Relaxed point defects in AlLaN2 (I-42d)

Each is one defect in a periodic cell, named by the atoms that it adds and removes. Nearby atoms may have rearranged, and its site needn't be the most stable one. Unless it was free, the lattice is the bulk crystal's, which may come from another functional.

One N vacancy (Al16La16N31, charge -3), relaxed in r2SCAN:
63
Lattice="5.5616 5.5616 -7.2928 5.5616 5.5616 7.2928 5.5616 -5.5616 -7.2928" pbc="T T T"
N 10.001 1.925 -11.538
N 9.239 -1.293 -10.006
Al 8.236 0.108 -9.159
La 10.962 2.547 -9.176
N 6.675 -0.821 -8.54
N 12.281 4.633 -8.491
N 6.819 4.695 -8.315
N 9.488 0.921 -7.951
La 8.125 -2.573 -7.365
Al 11.025 -0.073 -7.306
La 13.717 2.938 -7.339
Al 11.1 5.497 -7.286
La 8.276 3.013 -7.141
N 6.501 1.269 -6.441
N 11.993 1.29 -6.41
N 10.228 4.188 -6.202
La 8.261 6.006 -5.881
Al 5.615 -2.8 -5.512
La 8.456 0.112 -5.514
Al 5.632 2.631 -5.48
Al 11.208 2.713 -5.436
La 14.092 5.752 -5.43
N 12.79 3.668 -4.898
N 7.189 -1.87 -4.835
N 7.184 3.643 -4.846
N 9.944 1.868 -4.294
N 4.444 1.858 -4.221
N 10.002 7.457 -4.241
La 11.055 5.341 -3.757
Al 2.842 -2.683 -3.674
Al 2.873 2.856 -3.691
La 5.767 5.344 -3.723
La 5.698 -0.173 -3.609
Al 8.421 2.834 -3.615
N 12.973 7.019 -2.901
N 7.432 7.028 -2.799
N 3.701 -1.327 -2.659
N 9.273 -1.316 -2.654
N 7.417 1.453 -2.745
N 9.244 4.116 -2.485
Al 2.732 0.084 -1.824
Al 8.283 0.069 -1.783
La 5.399 2.655 -1.769
Al 8.27 5.623 -1.813
La 11.039 8.173 -1.763
La 11.165 2.593 -1.654
N 6.711 4.696 -1.188
N 4.048 0.902 -0.726
N 9.5 6.488 -0.664
N 9.52 0.879 -0.561
La 8.242 2.975 -0.082
Al 11.024 5.51 -0.026
Al 11.004 10.946 0.127
N 10.16 9.36 0.756
N 6.525 1.332 0.858
N 4.654 4.082 0.965
N 10.152 4.179 1.01
Al 5.648 2.716 1.839
La 8.437 5.778 1.843
N 7.175 3.754 2.453
Al 2.883 2.837 3.632
La 5.641 5.431 3.632
N 7.452 6.958 4.378

One La vacancy (Al16La15N32, charge -3), loosely relaxed in r2SCAN:
63
Lattice="5.5616 5.5616 -7.2928 5.5616 5.5616 7.2928 5.5616 -5.5616 -7.2928" pbc="T T T"
N 9.769 1.984 -11.809
N 9.136 -1.343 -10.085
La 10.992 2.239 -9.643
Al 8.298 0.014 -9.048
N 12.385 4.621 -8.396
N 6.922 4.621 -8.274
N 9.657 0.915 -8.06
N 7.037 -0.96 -8.021
La 13.691 2.926 -7.333
La 8.487 2.984 -7.277
Al 11.118 0.004 -7.209
N 6.524 1.48 -6.568
N 6.475 -4.093 -6.54
N 12.064 1.363 -6.306
N 10.167 4.3 -6.19
La 8.24 0 -5.594
Al 5.571 -2.739 -5.549
Al 5.543 2.743 -5.548
Al 11.11 2.772 -5.458
La 14.428 5.435 -4.959
La 7.819 5.68 -4.969
N 12.582 3.679 -4.678
N 9.647 7.448 -4.694
N 9.705 1.814 -4.611
N 6.905 -1.848 -4.518
N 4.207 1.848 -4.519
N 6.897 3.583 -4.508
La 11.122 5.568 -4.054
Al 8.372 -2.715 -3.658
La 11.12 0.009 -3.662
Al 8.402 2.751 -3.64
La 5.555 0.005 -3.243
N 9.276 4.211 -2.778
N 7.544 6.907 -2.791
N 12.962 6.916 -2.777
N 9.313 -1.406 -2.693
N 3.676 -1.471 -2.611
N 7.437 1.471 -2.617
La 5.685 3.322 -2.342
Al 2.764 0.006 -1.842
Al 8.351 -0.003 -1.846
Al 8.379 5.548 -1.756
La 11.129 2.875 -1.699
La 11.119 8.251 -1.688
N 4.292 0.947 -1.107
N 9.758 0.944 -0.993
N 7.023 4.65 -0.757
N 9.641 6.526 -0.732
Al 11.119 0.004 -0.09
Al 5.556 0.004 0.001
La 2.988 2.642 -0.039
La 8.2 2.579 0.024
Al 11.119 5.564 -0.002
N 10.154 4.087 0.724
N 10.199 9.66 0.751
N 4.613 4.21 0.991
N 6.509 1.267 1.102
La 8.434 5.563 1.691
Al 5.563 2.797 1.831
N 6.965 3.754 2.684
Al 8.306 8.277 3.637
Al 8.271 2.816 3.65
N 7.366 6.969 4.601

One Al vacancy (Al15La16N32, charge -3), loosely relaxed in r2SCAN:
63
Lattice="5.5616 5.5616 -7.2928 5.5616 5.5616 7.2928 5.5616 -5.5616 -7.2928" pbc="T T T"
N 9.823 1.787 -11.792
N 9.239 -1.467 -9.886
La 11.1 2.871 -9.274
Al 8.292 0.018 -9.127
N 9.835 0.916 -8.369
N 12.455 4.635 -8.311
N 6.962 -0.915 -8.143
N 7.363 4.476 -7.986
La 13.724 2.662 -7.364
Al 5.555 0.006 -7.279
Al 11.112 0.008 -7.3
La 8.493 2.607 -7.218
N 6.651 -3.744 -6.587
N 10.201 4.18 -6.407
N 12.029 1.296 -6.251
N 6.489 1.356 -6.288
La 14.238 5.582 -5.871
La 7.995 5.558 -5.847
Al 11.146 2.828 -5.461
Al 5.604 -2.732 -5.429
Al 5.524 2.739 -5.431
La 8.215 -0.034 -5.327
N 9.67 1.884 -4.69
N 12.587 3.764 -4.664
N 9.668 7.364 -4.677
N 6.867 3.769 -4.489
N 6.91 -1.855 -4.352
N 4.21 1.855 -4.367
La 11.106 -0.003 -3.919
Al 8.372 2.831 -3.665
La 11.114 5.553 -3.651
Al 13.875 8.281 -3.669
La 5.542 -0.004 -3.645
Al 13.849 2.806 -3.625
Al 8.405 8.312 -3.632
La 5.548 5.543 -3.385
N 3.704 -1.368 -2.913
N 7.416 1.333 -2.949
N 9.337 -1.313 -2.787
N 9.32 4.091 -2.612
N 7.444 6.994 -2.644
N 12.913 7.009 -2.647
La 5.62 2.66 -1.958
Al 2.816 -0.051 -1.857
Al 8.291 0.035 -1.862
Al 8.372 5.539 -1.836
La 11.145 2.413 -1.429
La 11.121 8.685 -1.416
N 6.829 4.653 -1.062
N 4.214 0.921 -1.033
N 9.702 6.478 -0.853
N 9.309 1.088 -0.713
La 2.975 2.922 -0.084
Al 5.554 0.006 -0.015
La 8.227 2.985 0.058
N 10.033 9.331 0.725
N 6.477 1.437 0.811
N 10.201 4.24 1.047
N 4.641 4.294 1.068
Al 5.543 2.746 1.82
La 8.433 5.609 1.965
N 7.013 3.681 2.609
N 7.346 6.849 4.481

One Al vacancy (Al15La16N32, charge -2, atomic moments summing to 0.7 μB), loosely relaxed in r2SCAN:
63
Lattice="5.5616 5.5616 -7.2928 5.5616 5.5616 7.2928 5.5616 -5.5616 -7.2928" pbc="T T T"
N 9.822 1.804 -11.765
N 9.245 -1.455 -9.883
La 11.115 2.826 -9.225
Al 8.275 0.017 -9.116
N 9.776 0.923 -8.306
N 12.432 4.643 -8.325
N 6.922 -0.94 -8.178
N 7.305 4.532 -8.057
La 13.754 2.709 -7.369
Al 11.097 -0.002 -7.296
La 8.487 2.624 -7.162
N 6.665 -3.795 -6.564
N 10.194 4.205 -6.382
N 12.038 1.317 -6.301
N 6.507 1.355 -6.332
La 14.265 5.609 -5.893
La 8.116 5.61 -5.729
Al 5.55 2.739 -5.468
Al 11.167 2.83 -5.477
Al 5.61 -2.748 -5.422
La 8.205 -0.045 -5.332
N 9.682 1.879 -4.718
N 12.628 3.766 -4.713
N 9.693 7.36 -4.624
N 6.897 3.771 -4.536
N 4.233 1.861 -4.392
N 6.91 -1.859 -4.349
La 11.092 -0.015 -3.896
Al 8.38 2.822 -3.69
La 11.15 5.491 -3.668
La 5.511 -0.049 -3.628
Al 13.872 2.827 -3.641
Al 8.399 8.313 -3.621
Al 13.867 8.275 -3.645
La 5.536 5.52 -3.412
N 7.409 1.305 -3.007
N 3.642 -1.402 -2.762
N 9.332 -1.33 -2.756
N 7.434 6.969 -2.678
N 9.312 4.081 -2.624
N 12.893 6.995 -2.647
La 5.634 2.662 -1.972
Al 8.277 0.04 -1.871
Al 2.815 0.052 -1.859
Al 8.361 5.528 -1.844
La 11.093 8.525 -1.531
La 11.146 2.421 -1.426
N 6.811 4.646 -1.071
N 4.215 0.964 -1.006
N 9.688 6.462 -0.851
N 9.28 1.124 -0.732
La 2.968 2.942 -0.092
Al 5.558 0.02 -0.006
Al 11.106 5.55 0.019
La 8.218 3.004 0.089
N 10.101 9.348 0.661
N 6.488 1.436 0.837
N 4.644 4.286 1.089
N 10.2 4.25 1.093
Al 5.553 2.744 1.843
La 8.4 5.643 1.942
N 7.01 3.696 2.649
N 7.344 6.887 4.457

One interstitial N atom (Al16La16N33, charge +3), loosely relaxed in r2SCAN:
65
Lattice="5.5616 5.5616 -7.2928 5.5616 5.5616 7.2928 5.5616 -5.5616 -7.2928" pbc="T T T"
La 10.884 -0.071 -10.976
Al 8.421 2.728 -10.932
N 9.298 -1.602 -9.749
Al 8.268 -0.065 -9.189
La 11.32 2.575 -9.045
N 6.817 -0.98 -8.38
N 9.627 0.904 -8.241
N 12.421 4.623 -8.138
N 6.847 4.607 -8.037
Al 11.025 0.038 -7.251
La 8.548 2.884 -7.238
N 6.484 -3.911 -6.654
N 12.059 1.575 -6.634
N 6.129 1.32 -6.525
N 5.006 -0.74 -6.126
N 10.19 4.349 -6.14
N 4.62 4.39 -6.043
N 5.662 0.349 -5.657
Al 11.215 2.831 -5.482
La 8.138 5.702 -5.493
La 13.664 5.658 -5.477
Al 5.769 -2.75 -5.375
La 8.153 0.041 -5.289
Al 5.552 2.903 -5.349
N 4.197 -3.522 -4.767
N 4.202 1.87 -4.57
N 9.813 1.858 -4.609
N 9.79 7.401 -4.633
N 7.012 3.664 -4.48
N 12.586 3.682 -4.496
N 7 -1.851 -4.336
La 10.907 -0.112 -3.691
La 10.911 5.389 -3.69
Al 2.836 2.73 -3.59
Al 8.425 2.703 -3.617
Al 8.416 8.226 -3.601
La 5.346 -0.134 -3.271
N 7.357 6.679 -3.067
N 13.017 6.707 -3.104
N 7.453 1.158 -2.987
N 9.268 -1.596 -2.465
N 9.258 3.916 -2.391
N 3.616 -1.707 -2.309
La 11.337 8.315 -2.034
La 11.27 2.546 -1.883
Al 8.221 5.462 -1.879
Al 2.643 -0.105 -1.769
Al 8.27 -0.061 -1.796
La 5.818 2.729 -1.817
N 9.664 6.571 -1.262
N 4.093 0.914 -0.995
N 9.607 0.914 -0.877
N 6.908 4.635 -0.777
Al 10.985 5.59 -0.51
La 3 2.923 -0.079
La 8.566 8.495 -0.055
Al 5.468 0.071 0.018
Al 11.017 0.067 0.062
La 8.534 2.856 0.103
N 6.486 1.633 0.614
N 4.613 4.376 1.218
Al 5.622 2.844 1.817
La 8.108 5.765 1.899
N 6.993 3.733 2.838
N 7.424 6.688 4.28

One interstitial N atom (Al16La16N33, charge -1), loosely relaxed in r2SCAN:
65
Lattice="5.5616 5.5616 -7.2928 5.5616 5.5616 7.2928 5.5616 -5.5616 -7.2928" pbc="T T T"
N 9.685 1.856 -11.958
La 11.1 0.122 -10.96
Al 13.825 2.778 -10.921
N 9.287 -1.382 -10.092
Al 8.342 -0.008 -9.166
La 11.201 2.876 -9.069
N 6.775 4.457 -8.636
N 6.899 -0.94 -8.312
N 9.743 0.933 -8.287
N 12.603 4.633 -8.055
La 8.284 2.765 -7.468
Al 5.583 0.006 -7.284
Al 11.068 0.013 -7.264
N 10.127 4.158 -6.457
N 6.555 1.393 -6.376
N 12.012 1.393 -6.375
N 6.917 -3.69 -5.804
La 13.91 5.546 -5.566
Al 5.576 2.785 -5.482
Al 11.062 2.777 -5.498
Al 5.538 -2.581 -5.264
La 8.263 -0.014 -5.287
La 8.383 5.559 -5.313
N 4.091 1.88 -4.707
N 12.498 3.727 -4.636
N 9.713 1.845 -4.516
N 6.877 3.722 -4.427
N 9.83 7.426 -4.358
N 6.741 -1.687 -4.09
Al 13.891 2.798 -3.709
Al 8.332 2.776 -3.601
La 11.184 5.473 -3.612
La 5.382 0.15 -3.502
N 9.261 -1.325 -2.811
N 12.96 6.935 -2.778
N 3.706 -1.466 -2.678
N 7.392 1.393 -2.691
N 9.281 4.138 -2.662
N 7.414 6.926 -2.665
La 10.961 8.212 -1.985
Al 2.716 -0.016 -1.85
Al 8.334 -0.002 -1.805
La 11.121 2.681 -1.806
La 5.651 2.885 -1.842
Al 8.335 5.532 -1.763
N 4.285 0.909 -1.133
N 9.714 0.924 -0.846
N 6.966 4.615 -0.791
N 9.681 6.464 -0.807
La 2.841 2.778 -0.164
Al 11.109 10.926 -0.208
Al 5.556 0.013 -0.019
La 8.375 2.772 0.094
La 8.355 8.307 0.082
N 1.357 0.929 0.343
N 6.453 1.399 0.908
N 10.225 9.704 0.867
N 4.563 4.196 0.985
N 10.227 4.214 0.954
La 8.333 5.566 1.74
Al 5.548 2.776 1.842
N 7.008 3.711 2.628
Al 8.328 2.772 3.624
La 5.62 5.494 3.596
N 7.419 6.963 4.494

One interstitial N atom (Al16La16N33, charge -3), relaxed in r2SCAN:
65
Lattice="5.5616 5.5616 -7.2928 5.5616 5.5616 7.2928 5.5616 -5.5616 -7.2928" pbc="T T T"
N 9.882 2.014 -11.722
La 10.967 0.007 -10.935
Al 8.403 2.765 -10.817
N 9.15 -1.532 -9.8
Al 8.291 -0.023 -9.052
La 11.329 2.641 -9.146
N 9.764 0.948 -8.344
N 12.47 4.674 -8.158
N 6.957 4.668 -7.987
N 7.036 -0.829 -7.9
Al 11.076 0.049 -7.29
La 8.553 2.865 -7.272
N 6.413 1.807 -6.798
N 12.093 1.552 -6.615
N 6.514 -3.958 -6.533
N 10.191 4.374 -6.142
Al 5.533 -2.491 -5.548
La 7.886 0.093 -5.469
Al 11.179 2.828 -5.513
Al 5.588 2.904 -5.492
La 8.121 5.639 -5.462
N 5.273 -0.397 -5.425
La 13.805 5.777 -5.327
N 9.721 1.851 -4.776
N 9.771 7.411 -4.656
N 12.564 3.729 -4.583
N 7.107 -1.9 -4.456
N 4.223 1.998 -4.524
N 6.961 3.703 -4.474
La 10.956 5.485 -3.775
La 10.986 0 -3.709
Al 8.431 2.746 -3.722
Al 8.449 8.256 -3.621
La 5.419 -0.093 -3.263
N 7.441 6.737 -3.008
N 7.516 1.258 -2.893
N 12.984 6.76 -2.926
N 9.281 4.085 -2.716
N 9.301 -1.672 -2.428
N 3.652 -1.604 -2.309
La 5.525 2.784 -2.085
Al 8.362 -0.135 -1.856
Al 8.282 5.491 -1.863
Al 2.684 -0.018 -1.74
La 11.31 8.244 -1.717
La 11.249 2.841 -1.619
N 9.8 0.865 -1.128
N 6.773 4.634 -1.058
N 4.153 0.978 -0.948
N 9.581 6.455 -0.855
La 8.182 2.645 -0.43
Al 11.092 0.113 0.018
Al 5.517 0.073 0.062
Al 11.009 5.579 0.069
La 8.483 8.472 0.12
La 2.991 2.893 0.166
N 9.973 3.653 0.21
N 6.48 1.437 0.952
N 4.696 4.354 1.16
N 10.179 10.038 1.192
La 8.487 5.47 1.724
Al 5.658 2.854 1.904
N 7.016 3.734 2.895
Al 8.308 8.286 3.646
N 7.401 6.766 4.377

One interstitial N atom (Al16La16N33, charge +2, atomic moments summing to 0.7 μB), loosely relaxed in r2SCAN:
65
Lattice="5.5616 5.5616 -7.2928 5.5616 5.5616 7.2928 5.5616 -5.5616 -7.2928" pbc="T T T"
La 10.891 -0.088 -10.996
Al 8.408 2.729 -10.937
N 9.3 -1.598 -9.748
Al 8.262 -0.065 -9.196
La 11.301 2.6 -9.064
N 6.788 -0.979 -8.424
N 9.616 0.911 -8.242
N 12.428 4.622 -8.122
N 6.843 4.608 -8.048
Al 11.027 0.053 -7.264
La 8.525 2.876 -7.23
N 6.486 -3.906 -6.652
N 12.055 1.591 -6.645
N 6.201 1.338 -6.54
N 4.972 -0.809 -6.1
N 10.178 4.356 -6.139
N 4.62 4.391 -6.043
N 5.839 0.245 -5.673
Al 11.21 2.842 -5.485
La 8.148 5.718 -5.492
La 13.66 5.669 -5.491
Al 5.736 -2.698 -5.404
Al 5.538 2.858 -5.368
La 8.191 0.039 -5.267
N 4.184 -3.536 -4.774
N 4.177 1.859 -4.565
N 9.832 1.877 -4.573
N 9.798 7.401 -4.608
N 7.007 3.657 -4.505
N 12.585 3.695 -4.504
N 6.985 -1.869 -4.311
La 10.93 -0.119 -3.694
La 10.919 5.375 -3.671
Al 2.837 2.74 -3.602
Al 8.412 2.706 -3.611
Al 8.406 8.225 -3.591
La 5.337 -0.11 -3.325
N 7.36 6.672 -3.058
N 13.008 6.711 -3.106
N 7.444 1.163 -2.969
N 9.274 -1.591 -2.465
N 9.247 3.915 -2.39
N 3.619 -1.7 -2.329
La 11.325 8.291 -2.018
La 11.255 2.539 -1.893
Al 8.224 5.463 -1.874
Al 2.653 -0.107 -1.766
Al 8.269 -0.06 -1.786
La 5.813 2.728 -1.79
N 9.666 6.561 -1.248
N 4.084 0.927 -0.981
N 9.597 0.919 -0.855
N 6.914 4.642 -0.769
Al 10.983 5.586 -0.453
La 2.98 2.947 -0.096
Al 5.464 0.068 0.014
La 8.557 8.492 -0.032
Al 11.02 0.071 0.067
La 8.538 2.889 0.1
N 6.483 1.636 0.61
N 4.62 4.366 1.187
Al 5.611 2.843 1.81
La 8.127 5.783 1.896
N 6.99 3.733 2.824
N 7.417 6.693 4.295

One interstitial N atom (Al16La16N33, charge -2, atomic moments summing to 0.8 μB), loosely relaxed in r2SCAN:
65
Lattice="5.5616 5.5616 -7.2928 5.5616 5.5616 7.2928 5.5616 -5.5616 -7.2928" pbc="T T T"
N 9.868 1.955 -11.741
La 10.953 -0.044 -10.913
Al 8.404 2.746 -10.843
N 9.173 -1.557 -9.772
La 11.335 2.621 -9.152
Al 8.293 -0.029 -9.059
N 9.752 0.952 -8.334
N 12.466 4.666 -8.158
N 6.951 4.663 -8.01
N 7.031 -0.825 -7.902
Al 11.073 0.067 -7.286
La 8.562 2.889 -7.272
N 6.432 1.8 -6.784
N 6.53 -3.968 -6.555
N 12.093 1.577 -6.621
N 10.198 4.394 -6.121
Al 5.569 -2.612 -5.516
N 5.143 -0.441 -5.512
La 7.936 0.096 -5.474
Al 11.185 2.842 -5.502
Al 5.593 2.901 -5.484
La 8.111 5.64 -5.448
La 13.769 5.751 -5.344
N 9.718 1.853 -4.773
N 9.754 7.425 -4.678
N 4.242 1.958 -4.518
N 6.963 3.703 -4.453
N 12.563 3.732 -4.543
N 7.053 -1.892 -4.442
La 10.923 5.492 -3.759
La 10.969 0 -3.696
Al 8.427 2.735 -3.702
Al 2.771 2.717 -3.633
Al 8.428 8.263 -3.629
La 5.421 -0.1 -3.311
N 7.441 6.723 -3.016
N 7.495 1.251 -2.889
N 12.975 6.743 -2.945
N 9.288 4.037 -2.646
N 9.295 -1.646 -2.454
N 3.662 -1.609 -2.345
La 5.571 2.756 -2.027
Al 8.286 5.489 -1.858
Al 8.35 -0.117 -1.85
Al 2.686 -0.028 -1.766
La 11.321 8.28 -1.75
La 11.289 2.824 -1.626
N 9.787 0.891 -1.102
N 4.157 0.957 -0.983
N 6.809 4.631 -0.992
N 9.617 6.481 -0.919
La 8.258 2.684 -0.336
Al 5.512 0.076 0.047
Al 11.09 0.104 0.019
Al 11.039 5.664 0.04
La 3.011 2.882 0.121
La 8.498 8.483 0.071
N 10.034 3.75 0.357
N 6.47 1.496 0.864
N 4.668 4.389 1.173
N 10.174 10.028 1.194
La 8.394 5.51 1.729
Al 5.641 2.868 1.882
N 7.009 3.726 2.88
N 7.387 6.775 4.38

N in place of one La atom (Al16La15N33, charge -2, atomic moments summing to 1.4 μB), loosely relaxed in r2SCAN:
64
Lattice="5.5616 5.5616 -7.2928 5.5616 5.5616 7.2928 5.5616 -5.5616 -7.2928" pbc="T T T"
N 9.113 -1.434 -10.01
La 10.902 2.554 -9.638
Al 8.338 -0.006 -9.025
N 12.408 4.59 -8.317
N 9.775 0.91 -8.163
N 7.09 -0.951 -7.964
N 7.006 4.606 -8.023
La 13.738 2.877 -7.252
Al 11.151 0.038 -7.166
La 8.485 2.798 -7.194
Al 11.128 5.52 -7.233
N 6.421 -4.028 -6.613
N 6.493 1.452 -6.556
N 12.095 1.35 -6.188
N 10.15 4.257 -6.185
Al 5.501 -2.719 -5.586
La 8.134 -0.118 -5.575
Al 5.525 2.747 -5.596
Al 11.095 2.775 -5.421
La 7.903 5.561 -5.411
La 14.392 5.449 -4.9
N 9.526 7.405 -4.756
N 4.006 -3.483 -4.712
N 9.619 1.757 -4.736
N 4.141 1.866 -4.611
N 6.972 3.517 -4.643
N 12.5 3.691 -4.543
N 6.769 -1.913 -4.398
La 11.066 5.567 -3.963
Al 8.345 -2.706 -3.743
La 11.04 0.078 -3.682
Al 8.405 2.693 -3.68
N 6.549 6.135 -3.282
La 5.462 0.263 -3.162
N 9.25 -1.445 -2.753
N 9.267 4.105 -2.757
N 7.568 6.755 -2.782
N 3.585 -1.466 -2.697
N 12.972 6.865 -2.749
N 7.413 1.485 -2.591
La 5.83 3.738 -2.513
Al 8.317 -0.059 -1.859
Al 2.716 -0.065 -1.788
La 11.174 8.354 -1.741
La 11.171 2.858 -1.643
Al 8.544 5.372 -1.629
N 4.266 0.824 -1.056
N 9.77 0.896 -1.11
N 9.757 6.574 -0.945
N 7.124 4.676 -0.623
La 3.082 2.661 -0.183
Al 11.072 0.028 -0.096
Al 11.13 5.589 -0.062
La 8.153 2.46 -0.005
N 10.143 4.128 0.631
N 10.159 9.699 0.767
N 4.596 4.225 0.98
N 6.444 1.263 1.159
La 8.409 5.417 1.793
Al 5.486 2.795 1.862
N 6.772 3.728 2.866
Al 8.17 2.772 3.624
Al 8.276 8.235 3.651
N 7.373 6.909 4.633

N in place of one La atom (Al16La15N33, charge -4), loosely relaxed in r2SCAN:
64
Lattice="5.5616 5.5616 -7.2928 5.5616 5.5616 7.2928 5.5616 -5.5616 -7.2928" pbc="T T T"
La 9.197 -0.153 -11.962
N 9.132 -1.503 -9.832
La 10.883 2.352 -9.61
Al 8.296 -0.006 -8.958
N 12.376 4.669 -8.379
N 6.862 4.576 -8.311
N 7.012 -0.971 -7.985
N 9.621 0.937 -7.968
Al 11.08 5.531 -7.288
Al 11.1 0.005 -7.155
La 8.457 3.006 -7.155
La 13.726 3.019 -7.235
N 6.498 1.474 -6.693
N 6.438 -4.039 -6.65
N 12.116 1.347 -6.302
N 10.268 4.229 -6.168
Al 5.518 -2.713 -5.616
La 8.163 -0.013 -5.593
Al 5.593 2.72 -5.623
Al 11.202 2.732 -5.432
La 7.748 5.737 -5.017
N 3.983 -3.47 -4.808
N 7.123 3.462 -4.799
N 12.713 3.689 -4.701
N 9.798 1.779 -4.593
N 6.81 -1.909 -4.467
N 4.264 1.896 -4.539
N 9.64 7.439 -4.517
La 11.168 5.539 -4.136
Al 8.476 2.719 -3.704
Al 8.298 -2.724 -3.631
La 11.058 -0.02 -3.62
Al 2.792 2.681 -3.627
La 5.49 0.121 -3.168
N 6.239 5.991 -3.237
N 3.601 -1.467 -2.761
N 9.215 4.184 -2.758
N 13.055 6.822 -2.836
N 7.443 1.467 -2.714
N 7.46 6.781 -2.726
N 9.233 -1.462 -2.634
La 5.901 3.642 -2.525
Al 2.685 -0.072 -1.883
Al 8.314 0.003 -1.874
La 11.128 8.204 -1.78
La 11.099 2.878 -1.691
Al 8.399 5.487 -1.669
N 4.179 0.773 -1.066
N 9.75 0.932 -1.076
N 9.619 6.578 -0.775
N 7.061 4.606 -0.612
La 3.04 2.652 -0.2
Al 11.092 0.014 -0.137
Al 11.079 5.579 -0.06
La 8.166 2.466 0.13
N 10.129 4.122 0.636
N 10.23 9.712 0.799
N 6.319 1.316 1.072
N 4.527 4.238 1.05
La 8.409 5.497 1.704
Al 5.449 2.815 1.878
N 6.833 3.738 2.742
Al 8.195 2.792 3.566
N 7.362 6.925 4.55

N in place of one La atom (Al16La15N33, charge -1, atomic moments summing to 0.7 μB), loosely relaxed in r2SCAN:
64
Lattice="5.5616 5.5616 -7.2928 5.5616 5.5616 7.2928 5.5616 -5.5616 -7.2928" pbc="T T T"
N 9.102 -1.456 -10.001
La 10.915 2.652 -9.647
Al 8.351 -0.01 -9.034
N 12.408 4.592 -8.324
N 9.843 0.895 -8.246
N 7.019 4.604 -7.994
N 7.102 -0.917 -7.942
La 8.5 2.75 -7.245
La 13.741 2.886 -7.201
Al 11.121 5.523 -7.248
N 6.433 -4.026 -6.604
N 6.499 1.477 -6.529
N 12.091 1.343 -6.174
N 10.133 4.253 -6.22
Al 5.487 -2.717 -5.603
La 8.114 -0.1 -5.559
Al 5.519 2.771 -5.585
La 7.973 5.527 -5.524
Al 11.076 2.779 -5.445
La 14.429 5.431 -4.854
N 9.585 1.767 -4.785
N 3.995 -3.473 -4.718
N 9.486 7.391 -4.726
N 4.121 1.879 -4.629
N 6.945 3.57 -4.602
N 12.495 3.696 -4.572
N 6.738 -1.931 -4.381
La 11.093 5.575 -3.954
Al 8.344 -2.654 -3.763
La 11.023 0.101 -3.707
Al 8.401 2.696 -3.687
La 5.441 0.304 -3.168
N 6.55 6.077 -3.22
N 7.578 6.616 -2.851
N 9.25 -1.427 -2.757
N 9.309 4.073 -2.76
N 3.576 -1.465 -2.687
N 12.968 6.869 -2.733
N 7.408 1.487 -2.604
La 5.819 3.679 -2.46
Al 8.312 -0.049 -1.86
Al 2.708 -0.06 -1.781
La 11.161 8.373 -1.741
La 11.194 2.855 -1.625
Al 8.624 5.286 -1.57
N 4.262 0.843 -1.069
N 9.777 0.9 -1.113
N 9.751 6.587 -0.943
N 7.15 4.67 -0.608
La 3.078 2.696 -0.204
Al 11.075 0.036 -0.082
Al 11.138 5.616 -0.052
La 8.178 2.432 0.042
Al 5.603 5.596 0.125
N 10.142 4.144 0.612
N 10.156 9.707 0.762
N 4.586 4.229 0.985
N 6.41 1.266 1.169
La 8.39 5.406 1.796
Al 5.468 2.797 1.873
N 6.75 3.723 2.884
Al 8.16 2.772 3.631
Al 8.257 8.231 3.644
N 7.361 6.894 4.615

N in place of one La atom (Al16La15N33, charge -3, atomic moments summing to 0.7 μB), loosely relaxed in r2SCAN:
64
Lattice="5.5616 5.5616 -7.2928 5.5616 5.5616 7.2928 5.5616 -5.5616 -7.2928" pbc="T T T"
N 9.144 -1.487 -9.879
La 10.894 2.437 -9.601
Al 8.302 -0.005 -8.99
N 12.364 4.671 -8.36
N 6.874 4.581 -8.255
N 7.016 -0.97 -8.013
N 9.656 0.923 -8.035
Al 11.072 5.535 -7.257
Al 11.104 0.002 -7.172
La 8.454 2.95 -7.213
La 13.718 3.013 -7.234
N 6.489 1.469 -6.699
N 6.453 -4.059 -6.605
N 12.106 1.355 -6.318
N 10.209 4.239 -6.156
Al 5.527 -2.714 -5.602
La 8.15 -0.017 -5.583
Al 5.585 2.715 -5.626
Al 11.171 2.735 -5.441
La 7.87 5.648 -5.155
N 7.108 3.461 -4.786
N 4.023 -3.465 -4.74
N 12.686 3.683 -4.708
La 14.701 5.425 -4.703
N 9.775 1.752 -4.614
N 4.256 1.884 -4.543
N 9.608 7.423 -4.531
N 6.804 -1.887 -4.448
La 11.189 5.533 -4.077
Al 8.309 -2.682 -3.655
Al 8.473 2.703 -3.709
La 11.066 -0.018 -3.638
Al 2.782 2.681 -3.636
N 6.318 6.065 -3.24
La 5.472 0.151 -3.148
N 9.244 4.161 -2.783
N 7.457 6.742 -2.769
N 13.025 6.844 -2.819
N 3.593 -1.473 -2.698
N 7.429 1.487 -2.68
N 9.232 -1.44 -2.645
La 5.901 3.628 -2.554
Al 8.307 0.009 -1.858
Al 2.678 -0.059 -1.847
La 11.117 8.225 -1.758
La 11.101 2.851 -1.673
Al 8.444 5.433 -1.683
N 4.178 0.799 -1.038
N 9.733 0.93 -1.031
N 9.613 6.569 -0.803
N 7.057 4.604 -0.658
La 3.038 2.683 -0.202
Al 11.085 0.009 -0.106
Al 11.081 5.57 -0.074
La 8.15 2.474 0.131
N 10.13 4.112 0.632
N 10.213 9.705 0.814
N 6.334 1.298 1.117
N 4.535 4.24 1.054
La 8.409 5.509 1.692
Al 5.451 2.808 1.888
N 6.847 3.74 2.735
Al 8.198 2.802 3.591
N 7.365 6.925 4.557
